Relaxed surfaces of Mg14AlBi (P-6m2)

Miller indices refer to the conventional cell with roughly a = 6.3 Å, c = 10.2 Å. A slab's termination, or an adsorbate's site, needn't be the most stable one. Unless it was free, the lattice is the bulk crystal's, which may come from another functional.

A (0001) slab (2 Al, 2 Bi and 28 Mg atoms), relaxed in LDA with the first 16 atoms held:
32
Lattice="6.2527 0 0 -3.1263 5.415 0 0 0 32.3141" pbc="T T F"
Mg 0 0 12.347
Mg 3.126 0.009 12.255
Mg 1.571 2.703 12.255
Mg 4.681 2.703 12.255
Mg 1.564 0.903 14.887
Mg 4.689 0.903 14.887
Bi 0 3.61 14.887
Mg 3.126 3.609 14.887
Mg 0 0 17.427
Mg 3.126 0.009 17.518
Mg 1.571 2.703 17.518
Mg 4.681 2.703 17.518
Mg 1.549 0.894 19.985
Mg 4.704 0.894 19.985
Al 0 3.61 19.985
Mg 3.126 3.627 19.985
Mg 0 0 7.234
Mg -1.541 2.721 7.351
Mg 1.541 2.721 7.351
Mg 0 5.389 7.351
Mg 1.546 0.892 9.807
Mg 4.707 0.892 9.807
Al 0 3.61 9.827
Mg 3.126 3.63 9.807
Mg 3.126 0.006 22.441
Mg 1.569 2.704 22.441
Mg 4.684 2.704 22.441
Mg 0 0 22.5
Mg 1.563 0.903 25.025
Mg 4.689 0.903 25.025
Mg 3.126 3.61 25.025
Bi 0 3.61 25.064

A (10-10) slab (2 Al, 2 Bi and 28 Mg atoms), relaxed in LDA with the first 16 atoms held:
32
Lattice="6.2527 0 0 0 10.1972 0 0 0 23.5015" pbc="T T F"
Mg 1.578 0 9.962
Mg 4.675 0 9.962
Mg 1.563 5.099 9.954
Mg 4.69 5.099 9.954
Mg 0 2.467 10.847
Mg 0 7.73 10.847
Mg 3.126 2.558 10.857
Mg 3.126 7.639 10.857
Mg 3.126 0 12.645
Al 0 0 12.662
Bi 0 5.099 12.662
Mg 3.126 5.099 12.662
Mg 1.571 2.467 13.569
Mg 4.681 2.467 13.569
Mg 1.571 7.73 13.569
Mg 4.681 7.73 13.569
Bi 3.126 5.099 7.203
Mg 0 0 7.29
Mg 0 5.099 7.266
Al 3.126 0 7.552
Mg 1.555 2.509 8.054
Mg 4.698 2.509 8.054
Mg 1.555 7.688 8.054
Mg 4.698 7.688 8.054
Mg 1.545 0 15.396
Mg 4.708 0 15.396
Mg 1.56 5.099 15.494
Mg 4.693 5.099 15.494
Mg 0 2.55 16.227
Mg 3.126 2.528 16.191
Mg 0 7.647 16.227
Mg 3.126 7.669 16.191

A (10-11) slab (3 Al, 3 Bi and 42 Mg atoms), relaxed in LDA with the first 16 atoms held:
48
Lattice="6.2527 0 0 3.1263 11.5458 0 0 0 26.8689" pbc="T T F"
Mg 6.253 8.65 12.012
Mg 1.571 3.016 12.102
Mg 4.681 3.016 12.102
Mg 3.126 8.726 12.064
Mg 3.126 5.628 12.443
Al 6.253 5.62 12.458
Mg 4.69 11.393 12.458
Mg 7.815 11.393 12.458
Mg 6.253 1.667 14.446
Mg 4.681 7.373 14.416
Mg 7.824 7.373 14.416
Mg 3.126 1.752 14.481
Mg 3.126 10.123 14.85
Bi 6.253 10.123 14.849
Mg 1.549 4.346 14.856
Mg 4.704 4.346 14.856
Mg 3.126 11.089 7.173
Mg 1.575 5.582 7.285
Mg 4.678 5.582 7.285
Mg 6.253 11.291 7.251
Mg 1.555 2.37 7.523
Mg 4.697 2.37 7.523
Mg 6.253 8.165 7.618
Al 3.126 8.072 7.916
Mg 3.126 4.197 9.594
Mg 6.253 4.252 9.624
Mg 4.71 9.919 9.628
Mg 7.796 9.919 9.628
Mg 3.126 1.128 10.048
Bi 6.253 1.147 10.051
Mg 4.693 6.845 10.128
Mg 7.813 6.845 10.128
Mg 3.126 6.122 16.819
Mg 6.253 6.176 16.819
Mg 1.549 0.449 16.869
Mg 4.703 0.449 16.869
Mg 6.253 3.082 17.214
Al 3.126 3.079 17.265
Mg 4.681 8.825 17.281
Mg 7.824 8.825 17.281
Mg 1.546 4.817 19.212
Mg 4.707 4.817 19.212
Mg 3.126 10.658 19.269
Mg 6.253 10.69 19.263
Mg 1.58 1.793 19.605
Mg 4.673 1.793 19.605
Mg 6.253 7.542 19.589
Bi 3.126 7.396 19.668

A (20-21) slab (5 Al, 5 Bi and 70 Mg atoms), relaxed in LDA with the first 24 atoms held:
80
Lattice="6.2527 0 0 3.1263 21.101 0 0 0 27.7902" pbc="T T F"
Mg 1.578 8.696 12.488
Mg 4.675 8.696 12.488
Al 3.126 19.248 12.48
Mg 6.253 19.253 12.464
Mg 3.126 5.994 12.695
Mg 6.253 6.084 12.71
Mg 4.698 16.631 12.723
Mg 7.808 16.631 12.723
Mg 3.126 3.075 13.789
Bi 6.253 3.075 13.788
Mg 4.69 13.626 13.788
Mg 7.815 13.626 13.788
Mg 1.571 0.299 13.99
Mg 4.681 0.299 13.99
Mg 3.126 10.939 14.008
Mg 6.253 10.853 13.976
Mg 3.126 8.007 15.08
Al 6.253 8.003 15.096
Mg 4.675 18.551 15.104
Mg 7.83 18.551 15.104
Mg 1.571 5.386 15.34
Mg 4.681 5.386 15.34
Mg 3.126 15.849 15.312
Mg 6.253 15.94 15.327
Mg 3.125 20.575 7.385
Mg 4.701 18.022 7.47
Mg 7.8 18.021 7.47
Al 6.247 20.534 7.684
Mg 4.682 14.978 8.4
Mg 7.825 14.975 8.403
Bi 3.12 4.496 8.489
Mg 6.249 4.491 8.553
Mg 1.56 1.748 8.669
Mg 4.684 1.744 8.67
Mg 3.126 12.152 8.684
Mg 6.254 12.36 8.728
Mg 6.25 9.435 9.771
Mg 1.561 6.805 9.993
Mg 4.688 6.805 9.99
Mg 6.252 17.205 10.023
Mg 3.126 17.272 10.041
Mg 4.671 19.911 10.025
Mg 7.832 19.91 10.023
Al 3.128 9.399 10.069
Mg 1.595 3.805 11.127
Mg 4.653 3.805 11.124
Mg 6.254 14.32 11.141
Bi 3.129 14.36 11.158
Mg 6.252 1.087 11.326
Mg 3.124 1.091 11.373
Mg 4.708 11.573 11.354
Mg 7.798 11.573 11.352
Mg 1.571 2.373 16.422
Mg 4.68 2.373 16.421
Mg 3.125 12.922 16.468
Mg 1.554 10.147 16.561
Mg 4.697 10.148 16.558
Bi 6.249 12.893 16.597
Mg 6.254 20.742 16.601
Mg 3.124 20.792 16.592
Mg 3.127 17.894 17.684
Al 6.259 17.909 17.72
Mg 1.546 7.285 17.751
Mg 4.702 7.286 17.751
Mg 4.686 15.281 17.905
Mg 7.821 15.28 17.904
Mg 3.128 4.577 17.952
Mg 6.249 4.614 17.952
Mg 6.244 1.664 18.977
Bi 3.117 1.537 19.082
Mg 3.126 9.551 19.128
Mg 6.25 9.56 19.175
Mg 4.67 20.041 19.228
Mg 7.83 20.04 19.225
Mg 4.679 12.221 19.26
Mg 7.824 12.22 19.261
Mg 4.708 17.214 20.291
Mg 7.798 17.214 20.287
Mg 3.126 14.594 20.465
Mg 6.253 14.567 20.529
